Relaxed surfaces of Cs7Sn7SbSe12 (R3)

Miller indices refer to the conventional cell with roughly a = 14.1 Å, c = 17.3 Å. A slab's termination, or an adsorbate's site, needn't be the most stable one. Unless it was free, the lattice is the bulk crystal's, which may come from another functional.

A (10-11) slab (14 Cs, 2 Sb, 24 Se and 14 Sn atoms), relaxed in r2SCAN+rVV10 with the first 31 atoms held:
54
Lattice="10.1091 0 0 -0.1206 10.1083 0 0 0 36.2951" pbc="T T F"
Cs 9.612 5.257 12.66
Se 7.822 8.303 12.748
Se 6.807 2.962 13.208
Cs 4.726 10.034 13.175
Sb 8.789 1.304 14.029
Cs 3.004 3.616 14.74
Se 1.779 0.034 14.928
Sn 1.642 7.461 14.947
Se 4.318 7.236 15.175
Se 9.566 3.296 15.696
Sn 6.891 3.18 15.883
Se 7.108 0.507 16
Cs 7.982 7.08 16.331
Sn 3.426 9.234 16.956
Se 1.438 7.458 17.642
Cs 0.011 0.497 17.997
Cs 4.418 5.624 18.298
Se 2.805 2.503 18.415
Sn 0.796 4.294 19.262
Cs 6.409 2.083 19.777
Se 7.519 5.76 19.946
Se 5.016 8.611 20.14
Sn 7.713 8.439 20.175
Se 9.976 2.286 21.042
Sn 2.547 2.306 21.091
Se 2.548 5.003 21.263
Sn 5.705 6.631 21.923
Cs 9.491 5.376 22.768
Se 7.701 8.422 22.855
Cs 4.726 0.045 23.283
Se 6.686 3.082 23.316
Cs 4.237 5.854 8.053
Se 2.903 2.38 8.411
Sn 0.885 3.955 9.291
Cs 6.734 1.978 9.691
Se 7.366 5.566 9.917
Sn 7.869 8.236 10.017
Se 5.184 8.615 10.023
Sn 2.816 2.228 11.045
Se 0.107 2.021 11.101
Se 2.671 4.946 11.181
Sn 5.709 6.592 11.812
Sb 8.71 1.499 24.065
Cs 2.943 3.996 24.702
Sn 1.272 8.029 24.927
Se 1.911 0.511 25.461
Se 3.887 7.362 25.474
Se 9.408 3.483 25.786
Sn 6.731 3.182 26.029
Se 7.13 0.554 26.068
Cs 7.445 7.092 26.092
Sn 3.016 9.022 27.375
Se 0.677 7.638 27.532
Cs 9.925 0.921 28.258

A (0001) slab (14 Cs, 2 Sb, 24 Se and 14 Sn atoms), relaxed in r2SCAN+rVV10 with the first 24 atoms held:
54
Lattice="14.2108 0 0 -7.1054 12.3069 0 0 0 27.4056" pbc="T T F"
Sn 0 8.205 11.44
Sn -1.621 3.096 11.665
Sn 5.234 9.355 11.665
Sn -3.614 12.162 11.665
Se 5.573 1.746 12.065
Se 9.913 3.953 12.065
Se 5.831 6.608 12.065
Se 11.666 0.558 12.193
Se 1.756 1.925 12.193
Se 7.895 9.824 12.193
Cs 2.422 5.514 13.31
Cs -3.541 7.452 13.31
Cs 1.119 11.648 13.31
Sb 7.105 4.102 14.096
Se -1.077 4.954 14.88
Se 3.354 8.898 14.88
Se -2.277 10.763 14.88
Cs 3.715 1.727 15.117
Cs 10.857 2.354 15.117
Cs 6.744 8.226 15.117
Se 7.319 1.959 15.743
Se 5.143 4.989 15.743
Se 8.854 5.359 15.743
Cs 0 8.205 15.673
Sb 0 8.205 8.376
Cs 6.797 0.152 8.979
Se 3.434 0.681 9.039
Se 11.904 2.634 9.039
Cs 10.681 5.81 8.979
Cs 3.839 6.345 8.979
Se 5.978 8.993 9.039
Cs 0 0 9.515
Se 0.132 6.032 9.816
Se -1.948 9.176 9.816
Se 1.815 9.406 9.816
Sn 9.906 1.732 10.544
Sn 3.652 2.862 10.544
Sn 7.758 7.713 10.544
Sn 0.682 3.658 16.358
Sn -4.279 9.887 16.358
Sn 3.597 11.069 16.358
Sn 7.105 4.102 17.369
Sn -1.788 5.239 17.625
Sn 3.463 8.139 17.625
Sn -1.675 11.236 17.625
Se -1.159 2.552 18.006
Se 5.475 10.027 18.006
Se -4.315 12.035 18.006
Se 0.835 5.738 18.093
Se -2.554 8.715 18.093
Se 1.719 10.161 18.093
Cs 10.765 0.427 19.582
Cs 2.092 2.771 19.582
Cs 8.459 9.109 19.582

A (02-21) slab (14 Cs, 2 Sb, 24 Se and 14 Sn atoms), relaxed in r2SCAN+rVV10 with the first 24 atoms held:
54
Lattice="14.2108 0 0 -7.1054 12.5035 0 0 0 26.9987" pbc="T T F"
Se 1.756 3.465 11.214
Se 3.354 0.021 11.322
Se 5.573 3.285 11.341
Cs -3.354 6.368 11.768
Cs 6.744 0.023 12.034
Cs 0 0.542 12.237
Cs 3.564 10.567 12.172
Se 7.319 6.83 12.346
Cs 3.715 6.162 12.36
Se 11.666 3.017 12.506
Se -1.275 9.113 12.561
Sn 3.492 2.287 12.996
Cs 8.224 3.672 14.022
Cs -4.683 9.931 14.003
Se 1.749 12.178 14.948
Se 6.029 11.23 15.048
Se 2.807 8.242 15.069
Se -1.963 12.057 15.298
Se 0.789 2.019 15.378
Se 4.828 4.865 15.373
Sn 12.34 1.366 15.647
Sn -3.431 6.444 15.596
Sb 0 10.21 15.594
Sn 5.485 7.583 15.747
Cs 2.166 5.911 8.377
Cs -6.018 11.828 8.452
Se 8.87 8.12 9.221
Se 9.804 3.935 9.322
Se -1.017 7.028 9.304
Se 12.005 0.716 9.437
Se 5.16 7.769 9.444
Sn -1.61 9.607 9.747
Se 1.032 10.15 9.678
Sn 3.676 2.231 9.77
Sb 7.282 6.085 9.806
Sn -1.743 3.403 9.867
Sn 9.932 1.752 10.821
Sn 6.995 9.074 10.867
Sn 0.673 7.951 11.18
Sn 7.161 0.748 16.705
Sn 2.785 6.136 16.703
Sn -6.447 12.227 16.81
Cs 3.627 2.21 17.12
Se 8.835 7.712 17.059
Se 10.471 4.272 17.174
Se -1.566 7.467 17.228
Cs 3.69 10.613 17.792
Cs -0.317 4.201 18.097
Se 0.182 11.028 18.155
Se 13 0.795 18.318
Cs 7.081 4.773 18.283
Se 4.628 7.258 18.3
Cs -3.311 10.353 18.397
Sn -3.622 6.494 18.73

A (2-1-13) slab (21 Cs, 3 Sb, 36 Se and 21 Sn atoms), relaxed in r2SCAN+rVV10 with the first 47 atoms held:
81
Lattice="10.1091 0 0 0.1206 22.4961 0 0 0 32.7311" pbc="T T F"
Se 7.063 3.894 12.732
Cs 5.142 9.347 12.659
Cs 0.377 20.011 12.682
Cs 3.459 5.303 12.953
Sn 4.163 18.702 13.439
Se 8.209 10.875 13.525
Sn 6.441 13.096 13.599
Sn 7.321 6.386 13.729
Se 10.001 6.351 13.69
Sb 1.199 9.509 14.272
Sn 2.155 16.337 14.297
Se 2.881 11.631 14.421
Se 4.852 16.23 14.436
Sn 9.071 3.87 14.713
Cs 9.977 13.43 15.288
Se 3.181 8.045 15.402
Cs 5.45 2.42 15.485
Se 2.167 18.753 15.458
Se 5.67 21.403 15.564
Sn 8.347 21.099 15.666
Cs 1.886 0.014 15.931
Se 7.32 5.356 16.228
Se 2.348 3.841 16.331
Cs 6.985 9.135 16.661
Se 8.43 1.026 16.846
Se 0.422 10.134 16.793
Sn 3.098 10.352 16.771
Cs 0.377 6.546 17.224
Cs 5.263 18.378 17.201
Se 7.184 12.925 17.273
Cs 3.579 14.333 17.494
Sn 4.163 5.236 17.98
Se 8.33 19.906 18.067
Sn 6.562 22.127 18.14
Se 10.121 15.381 18.232
Sn 7.441 15.416 18.271
Sn 2.155 2.871 18.839
Sb 1.32 18.54 18.814
Se 4.852 2.765 18.977
Se 3.002 20.662 18.963
Sn 9.192 12.9 19.254
Cs 10.098 22.46 19.83
Se 3.302 17.075 19.944
Se 2.167 5.288 19.999
Cs 5.571 11.45 20.027
Se 5.67 7.938 20.105
Sn 8.347 7.633 20.208
Se 7.327 18.749 7.456
Sn 7.73 20.978 8.831
Se 0.323 20.428 8.909
Cs 3.901 19.218 9.015
Sn 8.941 18.099 9.473
Sb 1.348 0.402 9.748
Se 2.765 2.97 10.295
Cs 9.622 4.517 10.478
Cs 5.848 16.057 10.84
Sn 8.207 12.064 11.072
Se 5.52 12.435 11.059
Se 7.259 19.508 11.087
Se 3.225 21.794 11.309
Cs 1.97 13.66 11.537
Se 2.452 17.304 11.736
Se 9.944 1.062 11.758
Cs 6.453 0.291 12.261
Se 8.5 14.44 12.292
Sn 2.4 1.684 12.51
Se 7.475 14.366 20.732
Se 2.515 12.892 20.887
Se 8.661 10.158 21.162
Cs 6.868 17.813 21.203
Se 0.418 19.129 21.228
Cs 1.942 8.967 21.303
Sn 3.114 19.383 21.36
Cs 5.306 4.881 21.929
Cs 0.503 15.531 22.017
Sn 4.36 14.434 22.406
Se 8.36 6.68 22.642
Sn 6.771 8.899 22.638
Se 5.401 12.189 23.386
Sn 2.745 11.975 23.577
Se 2.66 14.448 24.475
